Relaxed structures: P-6m2 WC(11-20) on Pm-3m YbHg(111)

3 cells of WC(11-20) on 2 of YbHg(111), with [1-100] along [10-1]; the film is strained by +4.8% and +2.2% in the plane and −2.0% along its normal. The learned potential PET-MAD placed the film on the substrate, for up to three pairs of terminations. DFT then relaxed up to 6 Å on each side of the interface, with the rest of the substrate held and the rest of the film rigid, and the same atoms of each slab alone.

The interface (24 C, 12 Hg, 24 W and 12 Yb atoms), relaxed in r2SCAN+rVV10:
72
Lattice="5.1437 0 0 0 8.9092 0 0 0 38.4" pbc="T T F"
Yb 5.14 0 7.339
Yb 2.568 4.455 7.339
Hg 5.141 2.969 8.523
Hg 2.569 7.423 8.523
Yb 2.571 1.483 9.629
Yb 5.142 5.938 9.629
Hg 5.143 0.001 10.622
Hg 2.571 4.455 10.622
Yb 0 2.968 11.802
Yb 2.572 7.423 11.802
Hg 2.572 1.485 12.928
Hg 0 5.939 12.928
Yb 0 0 13.978
Yb 2.572 4.455 13.978
Hg 2.598 7.38 15.026
Hg 5.133 2.995 15.06
Yb 2.556 1.486 15.948
Yb 0.046 5.915 16.234
Hg 0.041 0.141 17.253
Hg 2.665 4.279 17.42
Yb 2.553 7.415 18.224
Hg 2.942 1.484 18.825
Yb 0.284 3.347 19.313
Hg 5.072 6.465 19.448
W 2.866 5.804 21.209
W 2.885 8.78 21.22
C 1.388 1.38 21.314
W 2.888 2.832 21.269
C 1.4 4.302 21.281
C 1.412 7.298 21.261
W 0.375 2.832 22.545
W 0.366 5.801 22.503
C 3.826 7.289 22.538
W 0.384 8.777 22.517
C 3.834 1.339 22.564
C 3.833 4.333 22.562
C 1.24 1.341 23.997
W 2.961 2.835 24.013
C 1.24 4.325 23.989
W 2.957 5.804 23.989
C 1.233 7.288 23.975
W 2.958 8.772 23.997
C 3.818 1.345 25.431
W 0.381 2.835 25.415
C 3.819 4.325 25.429
W 0.381 5.805 25.404
C 3.815 7.287 25.422
W 0.38 8.771 25.409
C 1.238 1.349 26.853
W 2.954 2.834 26.86
C 1.238 4.319 26.853
W 2.954 5.804 26.86
C 1.238 7.289 26.853
W 2.954 8.774 26.86
C 3.815 1.348 28.271
W 0.398 2.833 28.267
C 3.815 4.317 28.271
W 0.398 5.803 28.267
C 3.815 7.287 28.271
W 0.398 8.773 28.267
C 1.274 1.347 29.723
W 2.96 2.834 29.749
C 1.274 4.317 29.723
W 2.96 5.804 29.749
C 1.274 7.287 29.723
W 2.96 8.774 29.749
C 3.967 1.345 30.991
W 0.248 2.83 30.975
C 3.967 4.315 30.991
W 0.248 5.8 30.975
C 3.967 7.284 30.991
W 0.248 8.77 30.975

The strained slab of P-6m2 WC(11-20) alone (24 C and 24 W atoms), relaxed in r2SCAN+rVV10:
48
Lattice="5.1437 0 0 0 8.9092 0 0 0 23.04" pbc="T T F"
C 1.428 1.343 6.691
W 2.852 2.828 6.661
C 1.428 4.313 6.692
W 2.852 5.798 6.661
C 1.428 7.282 6.691
W 2.853 8.767 6.661
C 3.872 1.343 7.917
W 0.408 2.828 7.924
C 3.872 4.313 7.918
W 0.408 5.798 7.924
C 3.872 7.282 7.917
W 0.408 8.767 7.924
C 1.269 1.343 9.381
W 2.985 2.828 9.383
C 1.269 4.313 9.381
W 2.985 5.798 9.383
C 1.269 7.282 9.381
W 2.985 8.767 9.383
C 3.842 1.343 10.81
W 0.404 2.828 10.794
C 3.842 4.313 10.81
W 0.404 5.798 10.794
C 3.842 7.283 10.81
W 0.404 8.767 10.794
C 1.262 1.343 12.238
W 2.978 2.828 12.245
C 1.262 4.313 12.238
W 2.978 5.798 12.245
C 1.262 7.282 12.238
W 2.978 8.768 12.245
C 3.84 1.341 13.655
W 0.422 2.827 13.652
C 3.84 4.311 13.655
W 0.422 5.797 13.652
C 3.84 7.281 13.655
W 0.422 8.767 13.652
C 1.299 1.341 15.108
W 2.984 2.828 15.134
C 1.299 4.311 15.108
W 2.984 5.798 15.134
C 1.299 7.28 15.108
W 2.984 8.768 15.134
C 3.991 1.339 16.376
W 0.273 2.824 16.36
C 3.991 4.309 16.376
W 0.273 5.794 16.36
C 3.991 7.278 16.376
W 0.273 8.764 16.36

The interface (24 C, 12 Hg, 24 W and 12 Yb atoms), relaxed in r2SCAN+rVV10:
72
Lattice="5.1437 0 0 0 8.9092 0 0 0 38.4" pbc="T T F"
Hg 0 2.971 7.431
Hg 2.571 7.426 7.431
Yb 2.572 1.486 8.367
Yb 0 5.941 8.367
Hg 5.141 0.001 9.477
Hg 2.569 4.455 9.477
Yb 5.141 2.97 10.623
Yb 2.57 7.424 10.623
Hg 2.569 1.488 11.617
Hg 5.141 5.942 11.617
Yb 0 0 12.803
Yb 2.572 4.455 12.803
Hg 0 2.97 13.853
Hg 2.572 7.424 13.853
Yb 5.12 5.976 14.866
Yb 2.602 1.455 15.045
Hg 2.446 4.418 15.916
Hg 0.114 8.863 15.977
Yb 4.967 3.312 17.011
Yb 2.611 7.213 17.023
Hg 3.76 1.005 18.245
Hg 5.1 6.327 18.542
Yb 1.922 4.113 19.224
Yb 1.277 0.28 19.433
W 4.356 1.925 20.994
W 4.38 4.885 21.045
W 4.317 7.814 21.028
C 2.879 0.411 21.143
C 2.91 3.395 21.146
C 2.832 6.293 21.062
C 0.169 0.413 22.329
W 1.856 1.904 22.336
W 1.856 7.828 22.341
C 0.169 3.374 22.367
W 1.862 4.873 22.356
C 0.158 6.364 22.363
C 2.723 0.412 23.799
W 4.447 1.897 23.805
C 2.732 3.378 23.811
W 4.447 4.866 23.817
C 2.726 6.353 23.81
W 4.442 7.84 23.807
C 0.159 0.413 25.236
W 1.867 1.896 25.223
C 0.161 3.377 25.241
W 1.869 4.866 25.228
C 0.16 6.354 25.242
W 1.866 7.838 25.226
C 2.726 0.412 26.667
W 4.442 1.897 26.674
C 2.726 3.382 26.667
W 4.442 4.867 26.674
C 2.726 6.351 26.667
W 4.442 7.836 26.674
C 0.159 0.41 28.084
W 1.885 1.896 28.081
C 0.159 3.38 28.084
W 1.885 4.866 28.081
C 0.159 6.35 28.084
W 1.885 7.835 28.081
C 2.762 0.41 29.537
C 2.762 3.38 29.537
C 2.762 6.349 29.537
W 4.447 1.897 29.563
W 4.447 4.867 29.563
W 4.447 7.836 29.563
C 0.311 0.408 30.805
W 1.736 1.893 30.789
C 0.311 3.377 30.805
W 1.736 4.863 30.789
C 0.311 6.347 30.805
W 1.736 7.833 30.789
